Relaxed crystal structures

Ge12Si52C (Cmm2), no spin, relaxed in r2SCAN:
{"group": "Cmm2", "cell": {"a": 15.395, "b": 15.496, "c": 11.126}, "sites": [["C", "2a", 0, 0, 0.0965], ["Si", "2a", 0, 0, 0.9404], ["Si", "2b", 0, 0.5, 0.0012], ["Si", "4c", 0.25, 0.25, -0.0042], ["Si", "4d", 0.2367, 0, 0.0041], ["Si", "4e", 0, 0.2474, -0.0042], ["Si", "4d", 0.1123, 0, 0.1464], ["Si", "4d", 0.3698, 0, 0.121], ["Ge", "8f", 0.1252, 0.2468, 0.1233], ["Si", "8f", 0.126, 0.1261, 0.2583], ["Ge", "8f", 0.1255, 0.3761, 0.25], ["Si", "4e", 0, 0.1271, 0.3792], ["Si", "4e", 0, 0.3761, 0.3774], ["Si", "8f", 0.2498, 0.1257, 0.3788], ["Si", "2a", 0, 0, 0.499], ["Si", "2b", 0, 0.5, 0.5008], ["Si", "4c", 0.25, 0.25, 0.4995], ["Si", "4d", 0.2507, 0, 0.4993], ["Si", "4e", 0, 0.2516, 0.5015], ["Si", "4d", 0.1255, 0, 0.6213], ["Si", "4d", 0.3749, 0, 0.6232], ["Si", "8f", 0.1265, 0.2512, 0.6222], ["Si", "8f", 0.1282, 0.1263, 0.7403], ["Ge", "8f", 0.1264, 0.3758, 0.7518], ["Si", "4e", 0, 0.1339, 0.852], ["Si", "4e", 0, 0.375, 0.8785], ["Si", "8f", 0.2457, 0.1238, 0.8767]]}
